Relaxed surfaces of Pt2Te3 (R-3m)

Miller indices refer to the conventional cell with roughly a = 4.0 Å, c = 50.9 Å. A slab's termination, or an adsorbate's site, needn't be the most stable one. Unless it was free, the lattice is the bulk crystal's, which may come from another functional.

A (0001) slab (4 Pt and 6 Te atoms), relaxed in r2SCAN+D4:
10
Lattice="4.0141 0 0 -2.007 3.4763 0 0 0 28.9279" pbc="T T F"
Te 0 0 7.069
Pt 0 2.318 8.454
Te 2.007 1.159 9.823
Te 0 0 12.526
Pt 0 2.318 13.735
Pt 2.007 1.159 15.193
Te 0 0 16.402
Te 0 2.318 19.105
Pt 2.007 1.159 20.474
Te 0 0 21.859
